Relaxed structures: amorphous Zr76Hf14Ta10 oxide

A learned potential made each cell by melting and quenching, and DFT then relaxed it at 0 K.

A cell of the glass, with its volume free (Hf4O68Ta4Zr25), relaxed in r2SCAN+rVV10:
101
Lattice="10.8443 0 0 0 10.8443 0 0 0 10.8443" pbc="T T T"
O 5.907 1.332 0.044
Ta 6.373 3.364 0.036
O 4.574 3.922 0.017
O 0.799 0.418 0.08
O 9.89 8.755 0.134
Zr 0.906 4.682 0.349
O 10.315 6.128 0.441
Zr 6.442 7.091 0.52
O 10.084 3.46 0.937
Ta 7.519 0.573 1.029
Zr 3.652 8.591 1.013
O 1.517 8.439 1.319
O 5.656 8.761 1.332
O 3.353 1.558 1.63
O 7.317 2.642 1.556
Ta 3.786 5.122 1.591
O 9.429 1.123 1.715
O 5.851 5.52 1.73
O 1.892 4.616 2.142
Hf 9.777 7.156 2.067
O 8.078 9.956 2.132
O 7.729 7.406 2.214
O 3.562 6.85 2.271
O 5.984 0.332 2.415
O 3.445 9.702 2.712
Zr 8.918 3.229 2.832
O 9.011 5.343 2.809
O 4.277 3.899 2.9
Hf 4.171 0.733 3.196
O 10.144 8.805 3.189
O 0.712 0.047 3.302
O 0.557 6.72 3.313
Zr 1.373 8.903 3.323
Zr 6.457 9.314 3.258
Hf 7.019 5.887 3.567
Zr 9.447 10.669 3.604
O 10.697 3.142 3.842
O 5.684 7.577 3.796
O 8.302 1.558 3.989
O 7.355 3.92 4.101
Zr 1.087 4.937 4.163
O 5.166 1.978 4.53
O 2.235 3.252 4.572
Zr 1.047 1.579 4.718
O 2.862 0.663 4.783
O 2.89 5.622 4.839
O 7.837 9.703 4.766
Zr 4.188 3.798 4.912
O 5.405 5.542 4.987
O 2.471 8.507 4.975
O 5.164 10.021 5.041
Hf 4.098 7.269 5.098
O 7.992 6.426 5.274
O 10.296 0.295 5.474
Zr 7.118 2.345 5.477
O 0.021 8.192 6.058
O 0.198 5.118 6.211
Zr 4.087 0.514 6.479
O 5.881 3.807 6.548
O 5.62 7.649 6.475
Zr 6.684 9.447 6.52
O 3.64 2.563 6.619
Zr 9.576 6.812 6.556
O 0.765 2.067 6.676
O 8.637 2.275 6.748
O 6.128 1.113 6.834
Zr 6.527 5.835 6.823
O 3.168 7.177 7.043
Zr 1.707 8.619 7.061
O 8.018 8.107 7.328
O 2.516 10.376 7.256
Zr 9.876 0.889 7.362
Zr 0.859 3.808 7.662
O 8.319 5.338 7.708
O 8.084 10.603 7.889
O 5.345 10.028 8.014
Zr 4.567 3.431 8.17
O 2.693 4.502 8.241
O 5.153 5.508 8.361
O 10.018 7.242 8.547
O 10.627 9.953 8.597
Zr 6.387 0.665 8.935
O 10.534 2.169 8.878
Zr 3.381 6.433 8.945
O 4.089 1.556 8.986
O 6.435 2.892 9.029
O 1.897 7.95 9.104
Zr 8.805 8.983 9.132
O 0.013 4.713 9.222
Zr 9.084 5.711 9.549
O 7.801 7.342 9.957
O 8.509 1.491 10.271
Zr 0.854 9.266 10.344
O 4.6 7.256 10.428
O 7.351 10.143 10.36
Zr 2.86 1.223 10.641
O 1.465 2.788 10.583
O 7.49 4.877 10.619
O 3.006 10.038 10.575
Ta 10.353 1.848 10.779
O 2.629 5.614 10.753

A cell of the glass, with its volume free (Hf5O65Ta2Zr25), relaxed in r2SCAN+rVV10:
97
Lattice="10.7202 0 0 0 10.7202 0 0 0 10.7202" pbc="T T T"
O 1.195 3.134 0.151
O 0.865 5.934 0.206
O 5.827 5.802 0.349
O 0.713 0.739 0.548
O 9.018 1.562 0.591
O 9.669 4.114 0.742
Zr 3.9 9.363 0.815
Zr 0.231 9.548 0.806
Zr 2.686 6.343 0.869
Zr 7.318 9.995 0.877
O 3.542 0.956 1.225
Ta 10.705 2.379 1.531
O 2.037 8.735 1.55
O 6.626 0.843 1.806
Zr 7.494 2.584 1.917
O 7.434 4.681 1.876
O 3.448 4.81 1.883
Hf 10.25 5.853 1.883
O 10.066 7.884 1.957
Zr 5.458 5.294 2.305
O 4.179 7.398 2.375
O 1.47 6.445 2.623
O 10.249 10.366 2.64
O 7.4 9.092 2.702
O 4.629 9.944 2.691
O 1.253 1.674 2.786
O 0.484 4.115 2.75
O 5.716 3.25 2.945
O 9.244 2.538 3.074
Zr 3.534 1.055 3.214
O 6.594 6.676 3.199
Zr 9.29 8.836 3.594
O 9.174 5.749 3.655
Zr 2.22 8.277 3.681
Zr 5.521 8.362 3.685
Zr 2.24 4.83 3.782
O 3.18 2.961 3.914
O 2.277 10.389 3.968
Zr 0.467 0.529 4.364
O 4.32 5.269 4.405
O 0.382 8.298 4.604
Zr 9.842 3.919 4.707
Hf 5.011 3.423 4.822
O 2.348 6.65 4.91
O 3.893 8.549 4.895
O 4.992 1.325 5.028
Zr 7.574 6.317 4.989
O 9.316 10.567 4.997
O 0.487 2.341 5.239
O 0.667 4.997 5.243
O 8.204 8.253 5.248
O 6.779 4.349 5.446
O 5.856 7.226 5.562
Hf 3.932 6.923 6.243
O 8.94 5.569 6.291
O 1.004 0.116 6.426
O 9.189 2.996 6.446
Zr 0.671 6.823 6.406
O 3.873 3.034 6.532
Zr 8.58 9.793 6.698
O 6.61 10.494 6.944
O 2.208 8.103 7.037
Zr 5.029 1.333 7.1
O 2.347 5.613 7.095
Zr 0.15 1.829 7.226
O 10.117 8.479 7.215
Zr 7.728 4.183 7.3
O 4.726 5.229 7.491
O 4.098 10.431 7.737
O 6.678 2.454 7.813
O 9.246 0.72 7.973
Ta 3.135 4.109 7.995
O 4.854 7.812 7.988
O 1.179 3.534 8.148
Zr 1.966 9.807 8.104
O 10.679 6.205 8.328
O 7.754 8.563 8.353
Hf 5.922 9.425 8.533
O 1.298 0.969 8.712
O 6.981 5.52 8.751
O 3.758 2.399 8.924
O 8.977 3.726 9.014
Zr 9.588 7.878 9.133
Zr 5.003 6.25 9.269
Zr 8.036 1.729 9.41
Zr 0.084 4.608 9.617
O 0.646 8.872 9.565
O 6.759 0.275 9.668
O 3.338 5.052 9.708
O 2.968 10.209 9.959
Zr 2.487 1.536 10.281
O 3.69 7.563 10.389
O 6.971 3.01 10.649
Hf 7.701 4.925 10.59
O 9.111 6.381 10.553
O 5.79 8.982 10.686
O 9.051 9.344 10.686

A cell of the glass, with its volume free (Hf4O66Ta4Zr24), relaxed in r2SCAN+rVV10:
98
Lattice="10.637 0 0 0 10.637 0 0 0 10.637" pbc="T T T"
O 0.477 5.877 0.143
O 9.642 7.817 0.143
Hf 9.272 9.933 0.228
Zr 5.112 3.421 0.253
Zr 1.2 7.765 0.302
O 3.011 0.431 0.438
Zr 1.398 3.964 0.352
O 0.621 9.789 0.489
Zr 5.324 6.947 0.703
Hf 9.161 5.598 0.778
O 8.195 3.817 0.942
O 0.955 1.976 1.01
O 7.265 6.713 1.034
O 5.469 9.941 0.959
O 8.531 1.261 1.107
O 3.366 3.025 1.36
O 6.018 2.274 1.487
O 4.928 5.11 1.576
O 8.023 9.471 1.684
O 2.129 5.183 1.968
Zr 6.704 0.485 2.053
O 10.441 4.279 2.11
Zr 2.403 1.199 2.198
O 1.067 7.661 2.328
O 5.434 7.73 2.548
O 9.321 6.607 2.563
Zr 9.092 2.815 2.681
O 2.867 9.847 2.724
Zr 7.675 7.789 2.782
Zr 3.597 4.435 3.09
Zr 0.639 5.865 3.333
O 0.771 0.554 3.443
O 7.761 3.978 3.496
O 4.77 0.621 3.604
O 7.975 1.218 3.656
Hf 4.57 9.12 3.684
Zr 1.239 9.128 3.769
O 6.678 9.612 3.773
O 2.695 2.414 3.936
O 9.224 8.904 4.14
O 5.153 3.4 4.304
O 4.854 5.791 4.348
O 2.988 7.981 4.257
O 2.333 5.277 4.496
O 10.211 2.77 4.616
O 7.512 6.816 4.635
Zr 6.681 4.937 4.733
O 9.855 5.312 4.804
Ta 8.226 10.36 4.817
O 0.621 7.441 4.902
Ta 4.474 1.846 5.018
Zr 1.043 1.471 5.345
O 1.801 10.08 5.547
Zr 3.546 6.633 5.601
Zr 9.395 7.12 5.649
O 5.04 8.511 5.592
O 9.726 0.511 5.703
O 5.99 1.459 6.016
O 3.081 1.839 6.404
Zr 9.806 3.954 6.386
O 7.487 4.452 6.51
O 7.55 9.91 6.53
O 1.087 3.285 6.693
O 10.065 8.669 6.993
O 2.79 5.394 7.194
O 9.906 5.869 7.249
O 5.191 6.389 7.282
Zr 5.995 8.574 7.331
O 3.132 7.828 7.399
Zr 1.481 9.127 7.37
O 7.645 7.274 7.465
O 9.095 2.443 7.6
O 4.658 3.455 7.591
O 0.702 0.388 7.743
Ta 2.76 3.503 7.723
Zr 9.206 0.295 7.755
O 5.318 10.383 8.046
Zr 5.981 1.769 8.065
Zr 6.826 5.358 8.233
Ta 3.692 6.445 8.736
Zr 9.462 7.414 8.718
O 0.875 7.775 8.874
O 7.562 0.989 8.976
O 2.605 9.893 8.963
O 8.654 9.331 9.053
O 2.125 2.524 9.223
O 6.78 3.454 9.24
O 5.189 8.098 9.335
O 2.848 4.77 9.479
O 8.356 5.766 9.473
O 9.941 0.891 9.698
O 4.806 1.645 9.712
O 5.274 5.528 9.687
Zr 1.375 0.736 9.812
Zr 8.646 2.599 9.95
Hf 4.428 10.218 9.894
O 10.3 3.692 9.952
O 3.198 7.223 10.5

A cell of the glass, with its volume free (Hf5O70Ta4Zr25), relaxed in r2SCAN+rVV10:
104
Lattice="10.8131 0 0 0 10.8131 0 0 0 10.8131" pbc="T T T"
O 6.851 8.318 0.085
Zr 5.449 3.745 0.165
O 3.746 7.755 0.375
O 3.647 5.265 0.639
O 0.167 10.804 0.556
O 1.392 6.156 0.727
Zr 8.804 4.089 0.915
Hf 6.28 10.215 0.886
O 2.723 10.69 1.089
O 3.831 2.789 1.18
Zr 2.024 4.011 1.272
O 8.42 6.035 1.519
Zr 6.583 6.805 1.499
O 7.96 0.151 1.842
O 6.335 4.453 1.933
Zr 10.465 6.501 1.881
Ta 2.919 6.839 1.934
O 10.75 4.302 2.045
O 5.29 0.773 2.084
Zr 9.97 10.274 2.096
Ta 3.36 1.188 2.21
O 9.426 8.325 2.222
O 6.163 8.753 2.433
O 1.671 2.376 2.533
O 1.234 7.69 2.606
O 8.557 2.996 2.659
O 4.779 6.435 2.666
O 2.437 5.256 2.978
O 3.406 8.484 3.018
O 9.779 1.084 3.462
Hf 7.638 1.183 3.562
O 0.635 10.192 3.578
Zr 10.394 3.052 3.678
O 7.009 6.561 3.673
O 9.991 6.198 3.834
Hf 5.945 4.744 3.926
O 3.294 0.71 4.025
O 4.255 3.607 4.097
Zr 5.094 8.009 4.094
Zr 8.619 7.787 4.2
O 8.491 9.856 4.285
O 6.542 2.751 4.389
Zr 1.803 8.732 4.37
O 6.11 0.253 4.788
Zr 2.695 4.586 4.963
O 0.678 4.326 5.138
O 10.574 8.351 5.053
Zr 4.665 1.773 5.207
O 4.846 6.225 5.204
O 1.912 6.72 5.158
Hf 10.239 10.691 5.24
O 9.156 3.547 5.288
O 8.407 1.137 5.555
O 6.665 8.261 5.58
O 3.615 8.609 5.563
O 0.353 1.671 5.668
Zr 10.74 6.397 5.857
O 6.821 4.802 5.976
O 8.673 6.743 6.02
O 2.838 2.708 6.096
Zr 7.303 10.234 6.264
Zr 7.432 2.814 6.417
O 1.131 10.108 6.363
O 4.051 0.324 6.711
Ta 6.669 6.563 6.663
O 5.47 2.553 6.879
Zr 10.484 3.336 6.854
O 2.944 5.108 6.861
Zr 3.136 7.184 6.936
O 9.208 9.74 6.934
Hf 2.165 0.981 6.983
O 0.997 7.59 7.446
O 10.809 5.209 7.633
O 7.173 1.045 7.731
O 5.002 6.488 7.809
O 8.794 3.044 7.931
O 6.343 9.526 7.916
O 1.024 2.407 8.069
Zr 0.123 9.443 8.238
O 7.421 6.859 8.3
Zr 2.783 3.701 8.408
Zr 5.188 0.712 8.503
O 3.446 1.814 8.658
O 9.991 0.537 8.841
O 3.564 8.141 8.752
O 1.757 10.693 8.874
O 2.415 5.815 9.123
O 9.663 8.099 9.136
Zr 7.735 8.699 9.173
O 4.491 4.342 9.256
Zr 0.425 6.49 9.411
Zr 8.103 1.726 9.514
Ta 4.199 6.389 9.705
Zr 0.518 1.454 10.026
O 5.946 1.864 10.026
O 1.13 8.395 9.968
O 7.649 10.607 10.134
Zr 2.845 9.453 10.224
O 4.785 10.277 10.153
O 1.638 3.292 10.263
O 7.474 3.631 10.359
O 10.018 5.49 10.591
O 5.875 5.942 10.576
O 9.697 2.408 10.732
